Relaxed structures: Fm-3m Au(110) on P-3m1 Ba3MgNb2O9(11-20)

6 cells of Au(110) on 1 of Ba3MgNb2O9(11-20), with [1-1-1] along [0001]; the film is strained by −0.7% and −0.9% in the plane and +1.3% along its normal. The learned potential PET-MAD placed the film on the substrate, for up to three pairs of terminations. DFT then relaxed up to 6 Å on each side of the interface, with the rest of the substrate held and the rest of the film rigid, and the same atoms of each slab alone.

The interface (Au48Ba21Mg7Nb14O63), relaxed in r2SCAN+rVV10:
153
Lattice="7.0718 0 0 0 9.9798 0 0 0 46.08" pbc="T T F"
O 4.806 4.136 7.091
O 2.356 5.951 7.17
O 0.17 2.381 7.378
Ba 2.38 3.408 8.099
Nb 5.79 3.184 8.267
O 4.673 1.572 8.364
Ba 4.766 6.402 8.427
O 2.204 8.438 8.38
O 0.069 5.145 8.501
Ba 0.015 0.077 8.574
Nb 1.397 6.604 8.555
Mg 3.486 9.957 8.747
O 4.799 4.097 9.825
O 7.027 7.564 9.8
O 2.245 0.911 9.887
O 2.428 5.938 9.934
O 4.769 9.073 9.886
O 6.997 2.426 10.043
Nb 1.239 1.742 11.333
Ba 4.705 1.726 11.336
O 2.304 3.313 11.348
Mg 3.589 4.96 11.329
Ba 7.038 4.958 11.297
Nb 5.828 8.313 11.343
O 0.001 9.942 11.348
O 4.804 6.685 11.356
Ba 2.358 8.35 11.426
O 2.307 0.854 12.746
O 4.765 9.126 12.746
O 0 2.495 12.785
O 4.765 4.136 12.824
O 2.307 5.844 12.824
O 0 7.485 12.785
Ba 0 0 14.226
Mg 3.536 0 14.226
O 4.765 1.708 14.226
Ba 2.356 3.327 14.226
Nb 5.804 3.327 14.226
O 0 4.99 14.226
Nb 1.267 6.653 14.226
Ba 4.716 6.653 14.226
O 2.307 8.271 14.226
O 4.765 4.136 15.627
O 2.307 5.844 15.627
O 2.307 0.854 15.705
O 0 2.495 15.666
O 0 7.485 15.666
O 4.765 9.126 15.705
O 0 0 17.107
Nb 1.267 1.663 17.107
Ba 4.716 1.663 17.107
O 2.307 3.282 17.107
Ba 0 4.99 17.107
Mg 3.536 4.99 17.107
O 4.765 6.698 17.107
Ba 2.356 8.316 17.107
Nb 5.804 8.316 17.107
O 2.307 0.854 18.508
O 0 2.495 18.547
O 0 7.485 18.547
O 4.765 9.126 18.508
O 4.765 4.136 18.586
O 2.307 5.844 18.586
Ba 0 0 19.988
Mg 3.536 0 19.988
O 4.765 1.708 19.988
Ba 2.356 3.327 19.988
Nb 5.804 3.327 19.988
O 0 4.99 19.988
Nb 1.267 6.653 19.988
Ba 4.716 6.653 19.988
O 2.307 8.271 19.988
O 0 2.495 21.428
O 4.765 4.136 21.389
O 2.307 5.844 21.389
O 0 7.485 21.428
O 2.307 0.854 21.467
O 4.765 9.126 21.467
Mg 3.572 4.974 22.848
Ba 7.044 4.971 22.85
Ba 2.357 8.349 22.825
Nb 1.251 1.692 22.886
Ba 4.705 1.681 22.85
O 2.315 3.277 22.883
O 4.784 6.707 22.863
Nb 5.81 8.323 22.878
O 7.068 9.962 22.878
O 7.027 2.497 24.179
O 2.344 5.911 24.225
O 4.791 4.131 24.293
O 4.765 9.091 24.334
O 2.243 0.877 24.359
O 7.037 7.538 24.382
O 0.021 5.097 25.645
Nb 1.328 6.59 25.61
Mg 3.509 9.946 25.647
O 4.728 1.661 25.676
Nb 5.798 3.247 25.731
O 2.216 8.322 25.743
Ba 0.002 0.015 25.815
Ba 4.748 6.559 25.829
Ba 2.386 3.323 25.901
O 0.148 2.442 26.801
O 2.415 5.788 26.919
O 4.765 4.18 26.983
Au 4.798 9.073 28.446
Au 2.58 0.693 28.605
Au 7.046 7.458 28.569
Au 0.186 2.38 28.939
Au 2.355 5.784 29.031
Au 4.804 4.086 29.096
Au 0.109 9.835 30.103
Au 4.829 1.482 30.155
Au 2.467 3.174 30.244
Au 4.813 6.69 30.167
Au 2.46 8.308 30.15
Au 0.066 4.961 30.265
Au 2.451 0.72 31.663
Au 0.089 2.371 31.681
Au 2.469 5.762 31.728
Au 0.121 7.438 31.65
Au 4.828 9.076 31.657
Au 4.81 4.066 31.771
Au 4.81 1.553 33.137
Au 4.839 6.596 33.131
Au 2.469 8.247 33.14
Au 0.104 9.883 33.132
Au 2.447 3.219 33.159
Au 0.108 4.913 33.162
Au 2.463 0.745 34.621
Au 0.106 2.408 34.621
Au 4.82 4.072 34.621
Au 2.463 5.735 34.621
Au 0.106 7.398 34.621
Au 4.82 9.062 34.621
Au 4.822 1.577 36.059
Au 2.465 3.24 36.059
Au 0.107 4.903 36.059
Au 4.822 6.567 36.059
Au 2.465 8.23 36.059
Au 0.107 9.893 36.059
Au 2.464 0.749 37.643
Au 0.107 2.413 37.643
Au 4.821 4.076 37.643
Au 2.464 5.739 37.643
Au 0.107 7.403 37.643
Au 4.821 9.066 37.643
Au 4.822 1.582 38.937
Au 2.465 3.245 38.937
Au 0.108 4.909 38.937
Au 4.822 6.572 38.937
Au 2.465 8.235 38.937
Au 0.108 9.898 38.937

The strained slab of Fm-3m Au(110) alone (Au48), relaxed in r2SCAN+rVV10:
48
Lattice="7.0718 0 0 0 9.9798 0 0 0 24" pbc="T T F"
Au 2.471 0.744 6.965
Au 0.113 2.407 6.965
Au 4.828 4.071 6.965
Au 2.471 5.734 6.965
Au 0.113 7.397 6.965
Au 4.828 9.06 6.965
Au 4.827 1.576 8.263
Au 2.47 3.24 8.263
Au 0.113 4.903 8.263
Au 4.827 6.566 8.263
Au 2.47 8.229 8.263
Au 0.113 9.893 8.263
Au 2.468 0.746 9.834
Au 0.111 2.409 9.834
Au 4.825 4.072 9.834
Au 2.468 5.736 9.834
Au 0.111 7.399 9.834
Au 4.825 9.062 9.834
Au 4.825 1.578 11.25
Au 2.467 3.241 11.25
Au 0.11 4.904 11.25
Au 4.825 6.568 11.25
Au 2.467 8.231 11.25
Au 0.11 9.894 11.25
Au 2.467 0.747 12.752
Au 0.11 2.41 12.752
Au 4.824 4.073 12.752
Au 2.467 5.736 12.752
Au 0.11 7.4 12.752
Au 4.824 9.063 12.752
Au 4.826 1.578 14.19
Au 2.469 3.242 14.19
Au 0.112 4.905 14.19
Au 4.826 6.568 14.19
Au 2.469 8.231 14.19
Au 0.112 9.895 14.19
Au 2.468 0.751 15.774
Au 0.111 2.414 15.774
Au 4.826 4.077 15.774
Au 2.468 5.741 15.774
Au 0.111 7.404 15.774
Au 4.826 9.067 15.774
Au 4.826 1.583 17.069
Au 2.469 3.247 17.069
Au 0.112 4.91 17.069
Au 4.826 6.573 17.069
Au 2.469 8.237 17.069
Au 0.112 9.9 17.069
